Relaxed surfaces of Ta2ReZn (Fm-3m)

Miller indices refer to the conventional cell with roughly a = 6.3 Å. A slab's termination, or an adsorbate's site, needn't be the most stable one. Unless it was free, the lattice is the bulk crystal's, which may come from another functional.

A (110) slab (7 Re, 14 Ta and 7 Zn atoms), relaxed in PBEsol:
28
Lattice="4.4798 0 0 0 6.3354 0 0 0 28.3395" pbc="T T F"
Zn 0 3.168 7.204
Ta 2.24 1.517 7.476
Ta 2.24 4.818 7.476
Re 0 0 7.658
Zn 2.24 0 9.734
Ta 0 1.615 9.655
Re 2.24 3.168 9.671
Ta 0 4.721 9.655
Re 0 0 11.91
Ta 2.24 1.592 11.939
Zn 0 3.168 11.934
Ta 2.24 4.744 11.939
Zn 2.24 0 14.17
Ta 0 1.581 14.17
Re 2.24 3.168 14.17
Ta 0 4.755 14.17
Re 0 0 16.429
Ta 2.24 1.592 16.4
Zn 0 3.168 16.406
Ta 2.24 4.744 16.4
Zn 2.24 0 18.605
Ta 0 1.615 18.684
Re 2.24 3.168 18.669
Ta 0 4.721 18.684
Re 0 0 20.681
Ta 2.24 1.517 20.864
Ta 2.24 4.818 20.864
Zn 0 3.168 21.135

A (111) slab (8 Re, 16 Ta and 8 Zn atoms), relaxed in PBEsol with the first 14 atoms held:
32
Lattice="4.4798 0 0 0 7.7593 0 0 0 29.5311" pbc="T T F"
Ta 0 0 12.022
Ta 2.24 3.88 12.022
Re 0 2.586 12.937
Re 2.24 6.466 12.937
Ta 2.24 1.293 13.851
Ta 0 5.173 13.851
Zn 0 0 14.766
Zn 2.24 3.88 14.766
Ta 0 2.586 15.68
Ta 2.24 6.466 15.68
Re 2.24 1.293 16.594
Re 0 5.173 16.594
Ta 0 0 17.509
Ta 2.24 3.88 17.509
Zn 0 2.571 7.468
Ta 2.24 1.26 8.455
Ta 0 5.173 8.508
Re 0 0.039 9.398
Re 2.24 3.831 9.364
Ta 2.24 6.448 9.928
Ta 0 2.599 10.144
Zn 2.24 1.244 11.118
Zn 0 5.217 11.146
Zn 0 2.636 18.413
Zn 2.24 6.422 18.385
Ta 2.24 1.28 19.387
Ta 0 5.191 19.603
Re 2.24 3.841 20.133
Re 0 0.049 20.167
Ta 2.24 6.466 21.023
Ta 0 2.62 21.076
Zn 2.24 1.309 22.063

A (311) slab (14 Re, 28 Ta and 14 Zn atoms), relaxed in PBEsol:
56
Lattice="4.4798 0 0 0 14.8579 0 0 0 28.2715" pbc="T T F"
Zn 0 1.645 7.503
Zn 0 4.781 7.805
Ta 2.24 6.137 8.329
Ta 0 13.861 8.266
Zn 2.24 12.438 8.354
Re 2.24 3.453 8.613
Re 0 10.763 8.581
Ta 2.24 0.725 8.889
Ta 0 7.989 8.896
Ta 2.24 10.059 9.706
Ta 0 2.889 9.896
Re 2.24 7.47 10.428
Re 0 0.172 10.455
Ta 0 12.16 10.611
Ta 2.24 4.756 10.803
Zn 0 9.431 11.214
Zn 2.24 2.005 11.347
Ta 2.24 14.116 11.577
Ta 0 6.675 11.691
Re 2.24 11.435 12.185
Re 0 4.044 12.37
Ta 2.24 8.773 12.714
Ta 0 1.378 12.784
Zn 0 13.491 13.045
Zn 2.24 6.06 13.204
Ta 0 10.771 13.584
Ta 2.24 3.357 13.772
Re 2.24 0.675 14.136
Re 0 8.104 14.136
Ta 2.24 12.852 14.5
Ta 0 5.437 14.687
Zn 2.24 10.149 15.068
Zn 0 2.718 15.226
Ta 0 14.831 15.488
Ta 2.24 7.435 15.557
Re 0 12.164 15.901
Re 2.24 4.774 16.087
Ta 0 9.533 16.58
Ta 2.24 2.093 16.694
Zn 2.24 14.203 16.925
Zn 0 6.777 17.057
Ta 2.24 11.453 17.468
Ta 0 4.048 17.66
Re 0 1.178 17.816
Re 2.24 8.738 17.843
Ta 0 13.32 18.376
Ta 2.24 6.149 18.565
Ta 2.24 0.625 19.383
Ta 0 8.22 19.375
Re 0 5.446 19.691
Re 2.24 12.756 19.659
Zn 2.24 3.771 19.918
Ta 2.24 10.071 19.942
Ta 0 2.348 20.006
Zn 0 11.428 20.466
Zn 0 14.564 20.769

A (211) slab (8 Re, 16 Ta and 8 Zn atoms), relaxed in PBEsol:
32
Lattice="4.4798 0 0 0 10.9733 0 0 0 23.9525" pbc="T T F"
Zn 0 5.188 7.401
Zn 2.24 9.212 7.38
Ta 2.24 1.035 7.562
Re 2.24 3.645 7.721
Ta 2.24 6.527 7.836
Ta 0 2.722 8.705
Ta 0 8.111 8.699
Re 0 0.048 8.797
Ta 2.24 4.624 10.018
Ta 2.24 10.078 9.961
Zn 2.24 1.886 10.109
Re 2.24 7.382 10.202
Ta 0 6.315 11.196
Ta 0 0.874 11.305
Zn 0 9.042 11.299
Re 0 3.593 11.388
Re 2.24 0.065 12.565
Ta 2.24 2.784 12.648
Zn 2.24 5.589 12.654
Ta 2.24 8.316 12.757
Zn 0 1.772 13.843
Re 0 7.249 13.751
Ta 0 10.007 13.935
Ta 0 4.553 13.992
Ta 2.24 0.936 15.247
Re 2.24 3.609 15.156
Ta 2.24 6.52 15.253
Ta 0 8.104 16.117
Re 0 0.012 16.231
Ta 0 2.622 16.39
Zn 0 5.419 16.572
Zn 2.24 9.443 16.552

A (331) slab (16 Re, 32 Ta and 16 Zn atoms), relaxed in PBEsol:
64
Lattice="8.9597 0 0 2.2399 9.7636 0 0 0 26.5276" pbc="T T F"
Zn 4.472 3.021 7.566
Ta 2.227 1.386 7.928
Ta 6.723 1.398 7.941
Zn 2.233 6.659 8.343
Re 11.188 9.723 8.395
Re 4.487 0.025 8.462
Zn 6.719 6.605 8.525
Ta 8.943 8.242 8.6
Ta 4.489 8.255 8.606
Ta 4.453 5.209 9.257
Ta 8.976 5.175 9.313
Re 2.285 3.524 9.689
Re 6.668 3.574 9.708
Ta 8.951 2.15 9.805
Ta 4.486 2.031 10.032
Zn 2.182 0.51 10.432
Zn 6.771 0.504 10.442
Ta 2.236 8.663 10.698
Ta 6.719 8.687 10.775
Re 4.487 7.196 11.111
Re 8.949 7.189 11.1
Ta 2.228 5.671 11.245
Ta 6.727 5.668 11.37
Zn 8.981 4.102 11.805
Zn 4.453 4.168 11.784
Ta 2.243 2.561 12.194
Ta 6.713 2.59 12.191
Re 8.956 1.017 12.53
Re 4.479 0.996 12.612
Ta 4.455 9.245 12.919
Ta 8.981 9.247 12.927
Zn 2.242 7.654 13.212
Zn 6.718 7.763 13.315
Ta 4.504 6.171 13.608
Ta 8.938 6.169 13.601
Re 2.241 4.656 13.915
Re 6.723 4.636 13.998
Ta 4.477 3.092 14.333
Ta 8.966 3.063 14.336
Zn 2.267 1.484 14.744
Zn 6.699 1.551 14.723
Ta 11.193 9.749 15.157
Ta 6.731 9.746 15.282
Re 4.473 8.221 15.416
Re 8.971 8.227 15.428
Ta 2.241 6.729 15.753
Ta 6.724 6.753 15.829
Zn 4.538 5.143 16.096
Zn 8.908 5.149 16.086
Ta 2.234 3.622 16.495
Ta 6.728 3.503 16.723
Re 4.435 2.129 16.838
Re 9.012 2.079 16.82
Ta 6.704 0.478 17.215
Ta 2.267 0.444 17.27
Ta 4.471 7.161 17.922
Ta 8.976 7.174 17.928
Zn 2.24 8.811 18.002
Re 2.233 5.628 18.066
Re 6.732 5.693 18.132
Zn 6.727 8.757 18.184
Ta 4.493 4.267 18.599
Ta 8.956 4.254 18.587
Zn 2.247 2.632 18.962

A (210) slab (16 Re, 32 Ta and 16 Zn atoms), relaxed in PBEsol:
64
Lattice="6.3354 0 0 0 14.1665 0 0 0 26.2332" pbc="T T F"
Zn 0 7.22 7.474
Re 0 13.985 7.764
Zn 3.168 9.743 8.054
Zn 0 2.741 8.3
Ta 1.577 11.993 8.301
Ta 4.759 11.993 8.301
Ta 1.511 5.083 8.437
Ta 4.824 5.083 8.437
Re 0 9.94 8.902
Re 3.168 2.962 9.068
Ta 1.619 0.724 9.47
Ta 4.716 0.724 9.47
Ta 1.724 7.813 9.458
Ta 4.612 7.813 9.458
Re 3.168 12.77 10.34
Re 0 5.72 10.418
Zn 0 12.825 10.367
Zn 3.168 5.709 10.482
Ta 1.613 10.566 10.864
Ta 4.723 10.566 10.864
Ta 1.543 3.522 10.985
Ta 4.792 3.522 10.985
Zn 0 8.395 11.533
Re 0 1.365 11.715
Zn 3.168 1.367 11.66
Re 3.168 8.431 11.689
Ta 1.587 13.436 12.446
Ta 4.749 13.436 12.446
Ta 1.576 6.391 12.528
Ta 4.76 6.391 12.528
Zn 3.168 11.293 13.034
Re 0 11.324 13.065
Zn 0 4.29 13.199
Re 3.168 4.259 13.168
Ta 1.592 9.192 13.706
Ta 4.744 9.192 13.706
Ta 1.581 2.147 13.787
Ta 4.755 2.147 13.787
Re 3.168 0.052 14.519
Re 0 7.152 14.544
Zn 0 0.05 14.573
Zn 3.168 7.188 14.701
Ta 1.625 12.062 15.249
Ta 4.711 12.062 15.249
Ta 1.555 5.017 15.369
Ta 4.78 5.017 15.369
Zn 0 9.875 15.751
Re 3.168 9.863 15.815
Re 0 2.813 15.893
Zn 3.168 2.758 15.866
Ta 1.549 0.693 16.763
Ta 4.787 0.693 16.763
Ta 1.444 7.77 16.776
Ta 4.891 7.77 16.776
Re 0 12.621 17.165
Re 3.168 5.643 17.332
Ta 1.657 10.5 17.796
Ta 4.679 10.5 17.796
Ta 1.591 3.59 17.932
Ta 4.745 3.59 17.932
Zn 3.168 12.842 17.933
Zn 0 5.84 18.18
Re 3.168 1.598 18.469
Zn 3.168 8.363 18.759

A (310) slab (11 Re, 22 Ta and 11 Zn atoms), relaxed in PBEsol:
44
Lattice="6.3354 0 0 0 10.0172 0 0 0 24.9172" pbc="T T F"
Zn 0 7.042 7.343
Re 3.168 6.907 7.646
Ta 1.62 2.095 7.786
Ta 4.716 2.095 7.786
Zn 3.168 9.819 7.824
Ta 1.555 5.005 8.395
Ta 4.78 5.005 8.395
Re 0 0.052 8.532
Ta 1.605 7.983 9.322
Ta 4.73 7.983 9.322
Re 3.168 3.079 9.594
Zn 0 3.111 9.666
Ta 1.605 0.946 10.395
Ta 4.73 0.946 10.395
Zn 3.168 5.984 10.43
Re 0 5.992 10.466
Zn 0 8.915 11.332
Re 3.168 8.936 11.417
Ta 1.588 4.054 11.572
Ta 4.747 4.054 11.572
Re 0 2.003 12.459
Zn 3.168 2.003 12.459
Ta 1.58 7.012 12.459
Ta 4.756 7.012 12.459
Ta 1.588 9.97 13.345
Ta 4.747 9.97 13.345
Re 3.168 5.088 13.5
Zn 0 5.109 13.585
Ta 1.605 3.061 14.522
Ta 4.73 3.061 14.522
Re 0 8.033 14.451
Zn 3.168 8.04 14.487
Zn 0 0.896 15.251
Re 3.168 0.928 15.323
Ta 1.605 6.041 15.595
Ta 4.73 6.041 15.595
Re 0 3.955 16.385
Ta 1.555 9.019 16.522
Ta 4.78 9.019 16.522
Ta 1.62 1.912 17.131
Ta 4.716 1.912 17.131
Zn 3.168 4.206 17.093
Re 3.168 7.117 17.271
Zn 0 6.982 17.575
